Relaxed structures from a DFT study of these cases:
- a Si dangling bond (backed by three Si, a model of the Pb1 centre) with added O near the interface of Si4O5N2 on Si(001)
- a Si dangling bond (backed by three Si, a model of the Pb1 centre) near the interface of Si4O5N2 on Si(001)

They can include metastable forms and reference structures, such as a clean host or a free molecule. Learned potentials proposed many of the starting structures, and made any amorphous part.

A periodic cell (H5N22O55Si154, charge +3), relaxed in r2SCAN:
236
Lattice="11.5491 0 0 0 11.5491 0 -0.5436 -0.5228 28.8671" pbc="T T T"
O 10.947 7.277 0.148
O 0.371 11.412 0.279
O 3.268 11.375 0.319
Si 4.733 7.373 0.52
Si 10.274 11.444 0.471
Si 2.22 3.449 0.606
Si 9.302 3.84 0.551
O 5.51 5.97 0.568
Si 4.913 11.253 0.587
Si 5.23 3.248 0.801
Si 2.466 7.037 0.98
Si 9.492 7.449 0.964
Si 1.81 11.467 1.097
O 1.84 8.487 1.177
Si 9.531 1.794 1.81
O 5.352 8.047 1.851
Si 9.513 9.585 1.927
Si 5.574 5.173 2.046
Si 5.482 1.429 2.128
Si 1.684 5.268 2.102
Si 9.35 5.524 2.205
Si 1.814 1.861 2.268
Si 5.444 9.65 2.256
Si 1.726 9.611 2.414
Si 7.568 1.707 3.263
Si 7.555 9.629 3.338
Si 11.311 1.876 3.41
Si 3.675 5.574 3.425
Si 11.315 5.546 3.473
Si 7.415 5.582 3.469
Si 11.256 9.488 3.524
Si 3.696 1.722 3.613
Si 3.628 9.58 3.733
Si 7.474 7.616 4.701
Si 11.328 -0.082 4.804
Si 7.491 3.622 4.757
Si 3.66 7.509 4.845
Si 11.335 7.518 4.813
Si 7.549 11.452 4.796
Si 3.677 3.695 4.887
Si 11.338 3.69 4.896
Si 3.607 11.455 5.058
Si 9.379 7.537 6.133
Si 9.43 -0.108 6.192
Si 1.732 3.692 6.226
Si 5.618 3.682 6.203
Si 9.385 3.685 6.196
Si 1.714 7.534 6.178
Si 5.605 7.559 6.161
Si 5.633 11.426 6.211
Si 1.637 -0.104 6.261
Si 5.617 5.635 7.541
Si 9.395 5.633 7.539
Si 1.699 9.474 7.535
Si 5.591 9.481 7.541
Si 9.426 9.477 7.508
Si 1.709 1.791 7.615
Si 5.595 1.772 7.583
Si 9.424 1.78 7.586
Si 1.723 5.63 7.574
Si 3.66 1.756 8.924
Si 7.502 1.764 8.942
Si 3.676 5.64 8.909
Si 7.505 5.641 8.938
Si 11.332 5.638 8.918
Si 3.636 9.499 8.873
Si 7.513 9.491 8.898
Si 11.339 9.488 8.896
Si 11.344 1.78 8.954
Si -0.182 -0.161 10.301
Si 3.647 -0.163 10.286
Si 7.503 -0.157 10.307
Si -0.193 3.7 10.282
Si 3.664 3.686 10.254
Si 7.499 3.693 10.263
Si -0.186 7.588 10.262
Si 3.646 7.596 10.252
Si 7.512 7.586 10.269
Si 9.416 3.649 11.604
Si 1.749 3.667 11.631
Si 5.581 3.692 11.624
Si 9.446 7.615 11.616
Si 5.573 7.665 11.61
Si 1.745 -0.167 11.687
Si 5.555 -0.16 11.664
Si 9.441 -0.152 11.662
Si 1.732 7.571 11.65
Si 9.47 5.62 12.82
Si 5.514 5.697 12.842
Si 1.747 5.6 12.948
Si 1.738 1.762 13.048
Si 5.551 1.769 13.009
Si 9.434 1.76 13.033
Si 1.797 9.466 13.077
Si 5.603 9.525 13.107
Si 9.438 9.501 13.057
Si 7.511 5.778 14.041
Si -0.228 5.447 14.242
Si 3.677 5.683 14.316
Si -0.199 1.71 14.436
Si 7.479 1.722 14.378
Si 3.66 1.815 14.438
Si -0.17 9.429 14.395
Si 3.704 9.467 14.531
Si 7.551 9.63 14.51
Si 7.307 3.858 15.27
Si -0.123 7.37 15.515
Si 7.518 7.554 15.578
Si 3.602 3.81 15.738
Si -0.182 -0.232 15.801
Si 3.728 -0.096 15.818
Si -0.259 3.622 15.813
Si 3.729 7.485 15.876
Si 7.617 -0.014 16.049
Si 9.057 3.859 16.749
Si 5.617 4.45 16.805
Si 9.483 7.084 16.777
Si 1.675 6.893 16.94
Si 1.741 0.175 17.038
H 1.709 1.674 17.025
Si 5.777 6.807 16.956
Si 1.7 4.378 17.076
Si 5.577 -0.039 17.321
N 9.288 5.426 17.397
Si 9.688 -0.038 17.487
O 8.296 2.759 17.761
O 1.353 7.864 18.225
O 5.364 10.107 18.199
O 6.046 3.955 18.338
N 5.65 1.346 18.426
N 9.77 7.631 18.405
O 9.473 10.227 18.448
O 10.245 1.124 18.524
O 1.983 3.698 18.541
O 6.295 6.969 18.501
Si 6.9 2.596 18.611
Si 9.703 6.004 18.948
Si 1.849 -0.057 19.381
O 11.14 5.441 19.439
Si 9.387 8.934 19.424
O 3.415 8.663 19.541
Si 4.431 9.933 19.55
N 3.566 -0.107 19.607
Si 1.808 8.378 19.691
Si 4.543 1.317 19.8
N 1.049 1.483 19.949
Si 7.14 7.056 19.892
Si 10.871 1.322 20.037
Si 1.928 3.033 20.033
N 7.8 8.659 20.01
O 7.413 2.314 20.105
N 8.489 5.915 20.12
N 1.191 9.991 20.069
N 3.489 2.522 20.571
O 1.364 7.096 20.667
O 7.562 -0.306 20.798
Si 0.452 5.698 20.803
O 10.376 9.02 20.756
O 5.415 9.696 20.807
O 10.6 -0.01 20.901
O 10.151 2.507 20.881
H 6.14 6.824 20.933
O 1.332 4.295 20.961
Si 7.019 9.741 21.068
Si 7.057 1.179 21.238
Si -0.107 10.193 21.189
N 5.375 1.157 21.347
Si 9.026 5.638 21.729
N 10.764 5.871 22.02
H 2.908 0.522 22.091
Si 3.887 1.613 22.079
O 8.639 4.153 22.23
Si 9.267 2.668 22.257
O 8.011 1.647 22.454
O 8.107 6.684 22.557
O 7.325 9.266 22.6
O 0.521 10.376 22.685
Si 7.232 7.81 23.305
O 5.639 7.432 23.352
O 10.203 2.436 23.544
O 3.953 2.049 23.652
H 1.434 4.949 23.703
Si 10.98 6.185 23.705
O 10.774 7.771 24.039
Si 1.007 10.887 24.172
H 7.123 4.347 24.298
N 0.89 5.525 24.334
O 2.516 -0.073 24.372
O 3.208 8.059 24.365
O 9.69 5.532 24.462
O 0.063 0.55 24.666
Si 4.705 7.499 24.669
Si 3.58 1.035 24.907
Si 10.486 1.669 24.93
N 7.839 7.733 24.911
N 7.139 4.928 25.127
N 0.881 9.474 25.136
O 4.611 6.003 25.336
Si 8.404 6.073 25.288
Si 10.9 8.756 25.324
O 4.91 0.264 25.423
O 9.786 9.915 25.44
O 9.195 0.93 25.578
Si 2.194 8.498 25.575
N 5.383 8.606 25.808
O 10.964 2.801 25.978
Si 1.38 5.574 25.983
Si 7.068 8.822 26.016
N 7.267 10.544 26.008
O 3.039 1.947 26.139
Si 5.76 5.13 26.108
Si 8.89 11.026 26.216
O 1.852 7.089 26.337
O 2.507 4.486 26.406
Si 5.937 -0.089 26.636
O 10.893 7.895 26.694
O 2.966 9.399 26.666
N 5.122 3.669 26.776
N 8.889 6.128 26.923
Si 3.43 3.288 26.984
N 0.049 5.253 27.041
Si 4.464 9.101 27.144
O 6.504 1.282 27.297
Si -0.378 3.608 27.342
O 6.313 6.051 27.342
Si 10.47 6.501 27.403
O 7.471 8.378 27.54
O 9.193 11.041 27.822
Si 6.11 2.746 27.889
Si 7.646 6.787 27.903
N 5.101 10.529 27.879
O 0.751 2.784 28.159
O 4.373 7.869 28.194
O 7.467 3.446 28.429
O 9.957 3.607 28.388
N 3.222 3.004 28.728

A periodic cell (H5N22O55Si154, net moment 1 μB), relaxed in r2SCAN:
236
Lattice="11.5491 0 0 0 11.5491 0 -0.5436 -0.5228 28.8671" pbc="T T T"
O 0.374 11.329 0.331
O 3.283 11.303 0.335
O 10.871 7.233 0.381
Si 10.277 11.407 0.465
Si 2.188 3.547 0.603
Si 9.306 3.855 0.576
O 5.106 6.017 0.58
Si 4.485 7.517 0.603
Si 4.931 11.244 0.601
Si 5.195 3.283 0.808
Si 2.138 7.561 0.877
Si 9.395 7.428 1.076
Si 1.826 11.314 1.125
Si 9.541 1.782 1.804
O 5.386 8.049 1.864
Si 5.434 5.242 2.024
Si 1.753 5.515 2.017
Si 9.495 9.581 1.973
Si 5.467 1.453 2.126
Si 1.816 1.82 2.216
Si 9.317 5.488 2.278
Si 5.468 9.64 2.286
Si 1.77 9.356 2.366
Si 7.561 1.706 3.258
Si 11.332 1.848 3.397
Si 11.368 5.54 3.423
Si 7.331 5.578 3.441
Si 7.557 9.639 3.385
Si 3.608 5.553 3.488
Si 11.294 9.465 3.504
Si 3.672 1.717 3.613
Si 3.627 9.558 3.737
Si 7.452 3.625 4.746
Si 7.462 7.597 4.707
Si 7.537 -0.081 4.816
Si 11.327 7.492 4.801
Si 11.333 11.442 4.788
Si 3.664 3.68 4.909
Si 11.345 3.691 4.862
Si 3.668 7.5 4.872
Si 3.6 11.442 5.049
Si 9.378 7.526 6.128
Si 1.714 3.672 6.233
Si 5.603 3.654 6.221
Si 9.38 3.686 6.161
Si 1.703 7.529 6.179
Si 5.607 7.547 6.185
Si 5.618 11.419 6.22
Si 9.438 11.436 6.186
Si 1.631 -0.114 6.258
Si 9.395 5.62 7.533
Si 1.687 9.469 7.533
Si 9.421 9.471 7.504
Si 1.697 1.777 7.619
Si 5.588 1.754 7.601
Si 9.422 1.782 7.571
Si 1.718 5.621 7.572
Si 5.617 5.615 7.55
Si 5.588 9.474 7.551
Si 3.649 1.746 8.931
Si 7.507 1.752 8.944
Si 3.671 5.627 8.913
Si 7.509 5.624 8.942
Si 11.329 5.626 8.921
Si 3.624 9.49 8.872
Si 7.514 9.485 8.904
Si 11.332 9.48 8.899
Si 11.334 1.774 8.959
Si -0.192 -0.167 10.31
Si 3.638 -0.175 10.289
Si 7.504 -0.166 10.318
Si 3.661 3.675 10.262
Si 7.501 3.678 10.272
Si 11.354 3.693 10.293
Si -0.191 7.581 10.268
Si 3.64 7.59 10.252
Si 7.512 7.577 10.273
Si 9.417 3.643 11.617
Si 1.751 3.657 11.639
Si 5.579 3.685 11.628
Si 9.445 7.603 11.624
Si 5.566 7.658 11.606
Si 1.744 -0.176 11.691
Si 5.548 -0.164 11.664
Si 9.438 -0.159 11.681
Si 1.73 7.557 11.654
Si 9.466 5.613 12.842
Si 5.523 5.696 12.846
Si 5.552 1.759 13.016
Si 1.742 5.587 12.964
Si 1.734 1.752 13.062
Si 9.431 1.758 13.054
Si 1.792 9.457 13.081
Si 5.603 9.519 13.11
Si 9.436 9.49 13.073
Si 7.502 5.779 14.045
Si -0.226 5.44 14.252
Si 3.684 5.674 14.312
Si -0.195 1.705 14.445
Si 7.47 1.726 14.384
Si 3.665 1.809 14.441
Si -0.164 9.416 14.399
Si 3.704 9.456 14.531
Si 7.546 9.623 14.516
Si 7.323 3.863 15.288
Si -0.132 7.363 15.532
Si 7.523 7.549 15.597
Si 3.609 3.808 15.748
Si -0.186 -0.243 15.811
Si 3.734 -0.105 15.822
Si -0.268 3.614 15.835
Si 3.732 7.472 15.881
Si 7.618 -0.016 16.057
Si 9.066 3.866 16.751
Si 5.621 4.445 16.808
Si 9.483 7.088 16.787
Si 1.68 6.885 16.937
Si 1.746 0.169 17.032
H 1.723 1.668 17.027
Si 5.781 6.8 16.967
Si 1.701 4.373 17.067
Si 5.581 -0.049 17.322
N 9.29 5.432 17.417
Si 9.682 -0.043 17.481
O 8.302 2.757 17.768
O 1.374 7.857 18.23
O 5.371 10.105 18.222
O 6.045 3.948 18.35
N 5.653 1.341 18.426
N 9.772 7.639 18.42
O 10.253 1.127 18.512
O 1.989 3.7 18.54
O 6.294 6.971 18.518
O 9.46 10.236 18.465
Si 6.906 2.592 18.608
Si 9.709 6.008 18.957
Si 1.853 -0.057 19.372
Si 9.383 8.938 19.436
O 11.149 5.45 19.451
N 3.57 -0.108 19.621
O 3.421 8.666 19.569
Si 4.439 9.934 19.573
Si 1.811 8.376 19.696
Si 4.549 1.318 19.797
N 1.053 1.486 19.947
Si 7.145 7.05 19.908
Si 10.872 1.333 20.023
Si 1.934 3.037 20.028
N 7.8 8.657 20.033
O 7.422 2.302 20.102
N 8.495 5.915 20.129
N 1.189 9.992 20.058
N 3.498 2.529 20.563
O 1.368 7.099 20.676
O 7.564 -0.314 20.818
Si 0.455 5.698 20.823
O 10.376 9.035 20.768
O 5.421 9.698 20.835
O 10.59 -0.001 20.878
O 10.152 2.517 20.872
H 6.147 6.811 20.949
O 1.334 4.288 20.961
Si 7.027 9.732 21.105
Si 7.065 1.177 21.24
Si -0.104 10.213 21.181
N 5.383 1.163 21.342
Si 9.035 5.652 21.743
N 10.764 5.865 22.026
H 2.911 0.552 22.091
Si 3.901 1.631 22.077
O 8.627 4.162 22.222
Si 9.268 2.685 22.251
O 8.02 1.654 22.451
O 8.152 6.732 22.55
O 7.352 9.278 22.636
O 0.541 10.447 22.656
O 5.72 7.416 23.387
Si 7.303 7.821 23.369
O 10.212 2.463 23.532
O 3.991 2.069 23.644
Si 10.995 6.144 23.725
H 1.036 4.471 23.788
O 10.891 7.73 24.084
Si 1.024 10.94 24.157
N 0.874 5.356 24.253
O 3.314 8.133 24.29
O 2.54 -0.028 24.351
H 7.245 4.416 24.436
O 9.675 5.541 24.457
O 0.091 0.613 24.648
Si 4.768 7.52 24.69
Si 3.619 1.056 24.907
Si 10.49 1.704 24.931
N 7.913 7.764 24.968
N 0.913 9.522 25.081
N 7.234 4.98 25.275
Si 10.932 8.794 25.326
O 9.827 9.987 25.325
O 4.944 0.271 25.408
O 4.682 6.045 25.399
Si 8.53 6.115 25.457
Si 2.224 8.513 25.46
O 9.197 0.955 25.558
N 5.426 8.626 25.832
Si 1.358 5.515 25.906
O 10.95 2.827 25.978
O 1.78 7.063 25.986
N 7.297 10.562 26.027
O 3.082 1.964 26.133
Si 7.108 8.834 26.068
Si 5.822 5.178 26.206
Si 8.927 11.036 26.187
O 2.536 4.49 26.359
Si 5.95 -0.085 26.648
O 2.973 9.339 26.625
O 10.81 8.075 26.737
N 5.141 3.701 26.806
Si 3.443 3.314 26.991
N 0.042 5.264 26.982
N 9.071 6.244 27.054
Si 4.466 9.089 27.154
O 6.492 1.293 27.313
Si -0.407 3.672 27.338
O 6.383 6.054 27.464
O 7.487 8.414 27.594
Si 10.843 6.71 27.67
O 9.272 11.033 27.786
Si 6.1 2.756 27.921
N 5.088 10.541 27.872
Si 7.743 6.819 27.951
O 0.726 2.834 28.151
O 4.389 7.893 28.223
O 0.869 7.251 28.344
O 9.936 3.613 28.392
O 7.455 3.433 28.474
N 3.196 2.99 28.713

A periodic cell (H5N22O55Si154, charge +1), relaxed in r2SCAN:
236
Lattice="11.5491 0 0 0 11.5491 0 -0.5436 -0.5228 28.8671" pbc="T T T"
O 10.948 7.273 0.145
O 0.377 11.416 0.258
O 3.27 11.37 0.301
Si 4.739 7.378 0.536
Si 10.282 11.44 0.477
Si 2.224 3.461 0.617
Si 9.307 3.835 0.556
O 5.511 5.973 0.563
Si 4.911 11.249 0.597
Si 5.232 3.251 0.813
Si 2.48 7.046 1.018
Si 9.497 7.452 0.974
Si 1.813 11.467 1.094
O 1.831 8.49 1.17
Si 9.537 1.791 1.803
O 5.395 8.053 1.845
Si 9.528 9.589 1.926
Si 5.578 5.176 2.046
Si 5.48 1.427 2.124
Si 1.68 5.271 2.102
Si 9.351 5.521 2.2
Si 1.822 1.859 2.252
Si 5.459 9.658 2.253
Si 1.729 9.623 2.408
Si 7.571 1.709 3.26
Si 7.567 9.634 3.338
Si 11.319 1.877 3.406
Si 3.679 5.585 3.426
Si 7.418 5.588 3.469
Si 11.313 5.553 3.478
Si 11.269 9.485 3.529
Si 3.696 1.724 3.615
Si 3.637 9.58 3.724
Si 7.479 7.62 4.7
Si 11.333 -0.075 4.795
Si 7.495 3.623 4.752
Si 3.664 7.518 4.843
Si 11.333 7.521 4.815
Si 7.555 11.457 4.793
Si 3.681 3.697 4.881
Si 11.342 3.69 4.889
Si 3.608 -0.091 5.049
Si 9.383 7.537 6.139
Si 9.44 -0.106 6.189
Si 1.734 3.697 6.225
Si 5.623 3.686 6.202
Si 9.388 3.686 6.195
Si 1.715 7.535 6.179
Si 5.611 7.56 6.163
Si 5.635 11.424 6.206
Si 1.641 -0.104 6.256
Si 5.625 5.637 7.543
Si 9.396 5.633 7.544
Si 1.693 9.479 7.529
Si 5.592 9.483 7.54
Si 9.428 9.482 7.511
Si 1.711 1.793 7.609
Si 5.597 1.769 7.577
Si 9.428 1.78 7.586
Si 1.726 5.634 7.575
Si 3.663 1.757 8.919
Si 7.504 1.764 8.943
Si 3.68 5.639 8.912
Si 7.509 5.638 8.946
Si 11.336 5.635 8.924
Si 3.631 9.499 8.867
Si 7.515 9.491 8.902
Si 11.343 9.486 8.901
Si 11.349 1.782 8.957
Si -0.184 -0.159 10.309
Si 3.644 -0.165 10.281
Si 7.5 -0.158 10.315
Si -0.192 3.699 10.292
Si 3.67 3.683 10.258
Si 7.5 3.688 10.273
Si -0.187 7.59 10.271
Si 3.645 7.601 10.252
Si 7.513 7.589 10.278
Si 9.419 3.649 11.613
Si 1.757 3.662 11.632
Si 5.581 3.691 11.63
Si 9.447 7.61 11.625
Si 5.567 7.666 11.609
Si 1.752 -0.168 11.687
Si 5.548 -0.158 11.663
Si 9.44 -0.151 11.673
Si 1.734 7.563 11.653
Si 9.467 5.618 12.84
Si 5.524 5.701 12.848
Si 5.551 1.762 13.016
Si 1.744 5.59 12.961
Si 1.736 1.759 13.057
Si 9.431 1.764 13.05
Si 1.794 9.465 13.079
Si 5.602 9.527 13.112
Si 9.436 9.499 13.07
Si 7.503 5.78 14.042
Si -0.225 5.44 14.246
Si 3.682 5.677 14.31
Si -0.194 1.711 14.437
Si 7.47 1.728 14.379
Si 3.663 1.815 14.438
Si -0.163 9.423 14.394
Si 3.702 9.462 14.53
Si 7.546 9.628 14.513
Si 7.32 3.862 15.285
Si -0.133 7.366 15.523
Si 7.52 7.553 15.591
Si 3.604 3.811 15.748
Si -0.189 -0.236 15.806
Si 3.729 -0.098 15.819
Si -0.271 3.615 15.833
Si 3.725 7.476 15.877
Si 7.616 -0.012 16.055
Si 9.061 3.859 16.746
Si 5.617 4.446 16.802
Si 9.48 7.086 16.773
Si 1.674 6.884 16.93
Si 1.741 0.172 17.028
H 1.72 1.671 17.041
Si 5.773 6.799 16.952
Si 1.696 4.374 17.066
Si 5.578 -0.041 17.313
N 9.282 5.429 17.408
Si 9.679 -0.04 17.476
O 8.301 2.758 17.777
O 1.359 7.851 18.229
O 5.364 10.109 18.209
O 6.039 3.953 18.348
N 5.652 1.342 18.433
N 9.772 7.633 18.412
O 10.245 1.116 18.529
O 1.98 3.707 18.549
O 6.281 6.97 18.509
O 9.47 10.234 18.46
Si 6.901 2.599 18.609
Si 9.703 6.005 18.942
Si 1.846 -0.057 19.366
Si 9.386 8.934 19.42
O 11.136 5.438 19.451
N 3.562 -0.107 19.618
O 3.415 8.664 19.558
Si 4.429 9.935 19.552
Si 1.806 8.375 19.687
Si 4.543 1.316 19.797
Si 7.139 7.056 19.885
Si 10.871 1.32 20.032
N 1.048 1.484 19.953
Si 1.926 3.035 20.029
N 7.799 8.659 20.013
O 7.406 2.318 20.113
N 8.491 5.918 20.123
N 1.188 9.989 20.065
N 3.487 2.522 20.574
O 1.363 7.098 20.677
O 7.561 -0.306 20.809
Si 0.452 5.698 20.805
O 10.37 9.024 20.764
O 5.412 9.699 20.815
O 10.605 -0.005 20.913
O 10.149 2.504 20.883
H 6.151 6.825 20.94
O 1.333 4.296 20.972
Si 7.017 9.74 21.067
Si 7.051 1.182 21.238
Si -0.106 10.193 21.184
N 5.371 1.155 21.352
Si 9.026 5.639 21.725
N 10.764 5.871 22.025
H 2.9 0.523 22.095
Si 3.881 1.611 22.075
O 8.641 4.153 22.234
Si 9.264 2.666 22.255
O 8.005 1.65 22.457
O 8.109 6.678 22.568
O 7.323 9.264 22.602
O 0.527 10.369 22.683
Si 7.233 7.808 23.306
O 5.64 7.43 23.355
O 10.196 2.434 23.547
O 3.948 2.049 23.65
H 1.449 4.976 23.692
Si 10.978 6.183 23.706
O 10.772 7.771 24.039
Si 1.008 10.884 24.168
H 7.128 4.348 24.299
N 0.889 5.525 24.332
O 2.514 -0.072 24.376
O 3.209 8.054 24.364
O 9.692 5.532 24.469
O 0.059 0.545 24.659
Si 4.707 7.497 24.674
Si 3.581 1.038 24.91
Si 10.486 1.666 24.931
N 7.838 7.735 24.913
N 7.141 4.929 25.127
N 0.882 9.471 25.134
O 4.614 5.999 25.336
Si 8.404 6.075 25.292
Si 10.9 8.755 25.326
O 4.91 0.264 25.42
O 9.787 9.914 25.439
O 9.195 0.926 25.579
Si 2.195 8.495 25.575
N 5.382 8.603 25.811
O 10.973 2.792 25.978
Si 1.38 5.571 25.983
Si 7.066 8.821 26.019
N 7.266 10.544 26.006
O 3.042 1.951 26.139
Si 5.763 5.127 26.113
Si 8.889 11.023 26.223
O 1.852 7.086 26.333
O 2.511 4.486 26.398
Si 5.933 -0.091 26.64
O 10.894 7.892 26.692
O 2.969 9.398 26.659
N 5.125 3.668 26.777
N 8.889 6.133 26.924
Si 3.431 3.291 26.994
N 0.044 5.25 27.029
Si 4.463 9.098 27.152
O 6.5 1.282 27.293
Si -0.374 3.605 27.345
O 6.318 6.056 27.337
Si 10.471 6.498 27.405
O 7.471 8.379 27.54
O 9.192 11.035 27.823
Si 6.109 2.746 27.901
Si 7.65 6.788 27.913
N 5.102 10.525 27.878
O 0.762 2.794 28.157
O 4.363 7.86 28.19
O 7.474 3.443 28.421
O 9.955 3.602 28.377
N 3.226 3.013 28.728

A periodic cell (H5N22O55Si154, charge -1), relaxed in r2SCAN:
236
Lattice="11.5491 0 0 0 11.5491 0 -0.5436 -0.5228 28.8671" pbc="T T T"
O 10.912 7.231 0.143
O 3.292 11.379 0.342
O 0.403 11.479 0.282
Si 10.313 11.457 0.499
Si 9.289 3.852 0.551
O 5.286 5.996 0.592
Si 2.346 7.214 0.57
Si 4.934 11.261 0.626
Si 2.185 3.625 0.688
Si 4.634 7.489 0.651
Si 5.178 3.276 0.824
Si 9.482 7.451 0.99
O 1.615 8.635 1.015
Si 1.836 11.517 1.144
Si 9.552 1.807 1.813
O 5.706 8.066 1.771
Si 9.568 9.591 1.945
Si 5.51 5.208 2.045
Si 5.481 1.454 2.133
Si 1.821 5.528 2.061
Si 9.394 5.521 2.219
Si 5.551 9.635 2.243
Si 1.849 1.935 2.262
Si 1.722 9.593 2.342
Si 7.577 1.722 3.263
Si 11.35 1.88 3.413
Si 7.414 5.583 3.426
Si 11.419 5.563 3.426
Si 7.62 9.651 3.369
Si 3.666 5.529 3.494
Si 11.305 9.481 3.546
Si 3.705 1.711 3.64
Si 3.659 9.47 3.627
Si 7.509 3.636 4.749
Si 7.505 7.604 4.691
Si 7.583 -0.077 4.808
Si 11.351 -0.079 4.795
Si 3.689 7.473 4.846
Si 11.353 7.5 4.808
Si 3.742 3.668 4.929
Si 11.379 3.715 4.864
Si 3.624 11.368 4.973
Si 9.405 7.525 6.133
Si 9.467 -0.102 6.199
Si 5.665 3.645 6.237
Si 1.765 3.676 6.222
Si 9.422 3.691 6.174
Si 1.738 7.522 6.175
Si 5.633 7.54 6.16
Si 1.679 11.418 6.231
Si 5.635 11.394 6.182
Si 5.652 5.616 7.544
Si 9.417 5.624 7.542
Si 1.707 9.463 7.523
Si 5.616 9.463 7.534
Si 9.444 9.473 7.504
Si 5.63 1.728 7.582
Si 1.737 1.768 7.591
Si 9.454 1.786 7.583
Si 1.747 5.618 7.567
Si 3.685 1.74 8.91
Si 7.532 1.732 8.944
Si 11.378 1.764 8.947
Si 3.699 5.626 8.906
Si 7.531 5.621 8.947
Si 11.358 5.621 8.919
Si 3.649 9.485 8.859
Si 7.535 9.478 8.9
Si 11.358 9.476 8.896
Si 3.687 3.667 10.249
Si 3.661 7.588 10.247
Si -0.17 -0.172 10.307
Si 3.662 -0.179 10.275
Si 7.529 -0.179 10.322
Si -0.17 3.682 10.284
Si 7.515 3.666 10.266
Si -0.171 7.578 10.265
Si 7.532 7.574 10.276
Si 1.774 3.648 11.627
Si 9.436 3.63 11.604
Si 5.596 3.677 11.624
Si 1.749 7.552 11.649
Si 9.465 7.598 11.623
Si 5.583 7.653 11.605
Si 1.767 -0.181 11.681
Si 5.565 -0.17 11.658
Si 9.461 -0.169 11.68
Si 9.48 5.601 12.831
Si 5.537 5.687 12.843
Si 5.562 1.75 13.011
Si 9.442 1.75 13.049
Si 1.756 5.578 12.955
Si 1.747 1.747 13.053
Si 1.804 9.454 13.077
Si 5.615 9.516 13.109
Si 9.454 9.484 13.075
Si 7.517 5.764 14.036
Si -0.215 5.428 14.242
Si 3.693 5.666 14.305
Si -0.184 1.701 14.435
Si 7.48 1.717 14.378
Si 3.673 1.805 14.433
Si -0.15 9.411 14.401
Si 3.713 9.453 14.526
Si 7.558 9.617 14.512
Si 7.327 3.85 15.283
Si -0.125 7.352 15.524
Si 7.529 7.54 15.584
Si 3.609 3.8 15.744
Si -0.186 -0.242 15.809
Si 3.734 -0.106 15.816
Si -0.266 3.605 15.832
Si 3.732 7.466 15.87
Si 7.619 -0.021 16.058
Si 9.064 3.85 16.748
Si 5.621 4.439 16.796
Si 9.485 7.075 16.771
Si 5.779 6.791 16.941
Si 1.683 6.869 16.924
Si 1.745 0.171 17.024
H 1.728 1.67 17.04
Si 1.7 4.363 17.064
Si 5.577 -0.046 17.313
N 9.281 5.42 17.411
Si 9.679 -0.045 17.478
O 8.299 2.753 17.784
O 1.366 7.837 18.224
O 5.356 10.105 18.211
O 6.036 3.949 18.346
N 5.646 1.337 18.438
N 9.769 7.626 18.412
O 10.235 1.109 18.542
O 6.278 6.972 18.5
O 9.475 10.227 18.462
Si 6.896 2.595 18.61
O 1.979 3.701 18.552
Si 9.692 5.999 18.946
Si 1.838 -0.061 19.359
Si 9.383 8.927 19.42
O 11.123 5.432 19.457
N 3.554 -0.11 19.62
O 3.409 8.659 19.563
Si 4.421 9.933 19.553
Si 1.799 8.366 19.683
Si 4.534 1.314 19.802
Si 7.128 7.058 19.882
Si 10.861 1.312 20.045
N 1.038 1.479 19.955
Si 1.915 3.032 20.033
N 7.792 8.662 20.008
N 1.176 9.981 20.044
O 7.395 2.32 20.116
N 8.473 5.919 20.119
N 3.476 2.518 20.577
O 1.347 7.094 20.674
O 7.551 -0.301 20.797
Si 0.431 5.696 20.819
O 10.367 9.015 20.762
O 5.407 9.7 20.812
O 10.603 -0.016 20.922
O 10.14 2.493 20.9
H 6.128 6.833 20.925
O 1.311 4.287 20.973
Si 7.012 9.743 21.065
Si 7.042 1.182 21.24
Si -0.103 10.18 21.182
N 5.362 1.155 21.355
Si 8.998 5.649 21.731
N 10.733 5.876 22.023
H 2.898 0.515 22.093
Si 3.871 1.61 22.085
O 8.607 4.155 22.212
Si 9.245 2.676 22.267
O 7.995 1.646 22.46
O 8.074 6.703 22.541
O 7.316 9.279 22.598
O 0.559 10.343 22.662
Si 7.215 7.826 23.317
O 5.625 7.45 23.359
O 10.165 2.473 23.568
O 3.93 2.057 23.651
H 1.186 4.676 23.741
Si 10.949 6.169 23.716
O 10.799 7.752 24.078
Si 1.009 10.884 24.156
H 7.056 4.384 24.321
N 0.852 5.462 24.283
O 3.219 8.119 24.336
O 2.509 -0.06 24.374
O 9.619 5.545 24.43
O 0.036 0.548 24.567
Si 4.697 7.534 24.688
Si 3.575 1.048 24.928
Si 10.49 1.667 24.931
N 7.824 7.76 24.912
N 7.088 4.962 25.149
N 0.872 9.498 25.137
Si 8.365 6.093 25.308
O 4.917 0.282 25.406
O 4.585 6.045 25.361
Si 10.901 8.761 25.356
O 9.782 9.922 25.434
O 9.209 0.929 25.59
Si 2.189 8.509 25.552
N 5.372 8.64 25.817
O 11.056 2.746 25.974
Si 1.331 5.545 25.95
Si 7.053 8.846 26.032
N 7.267 10.569 26.018
O 3.03 1.948 26.155
Si 5.716 5.158 26.157
O 1.771 7.08 26.179
Si 8.895 11.027 26.245
O 2.454 4.453 26.349
Si 5.925 -0.064 26.652
O 10.869 7.922 26.729
O 2.954 9.359 26.68
N 5.08 3.69 26.789
N -0.045 5.239 26.939
N 8.855 6.165 26.926
Si 3.385 3.304 27.023
Si 4.459 9.104 27.189
O 6.491 1.322 27.28
Si -0.406 3.609 27.335
O 6.292 6.06 27.384
Si 10.449 6.501 27.407
O 7.46 8.398 27.544
O 9.218 11.028 27.834
Si 6.057 2.764 27.927
Si 7.622 6.81 27.941
N 5.085 10.565 27.875
O 0.704 2.882 28.237
O 9.835 3.554 28.248
O 4.444 7.907 28.241
O 7.395 3.471 28.498
N 3.173 3.027 28.739
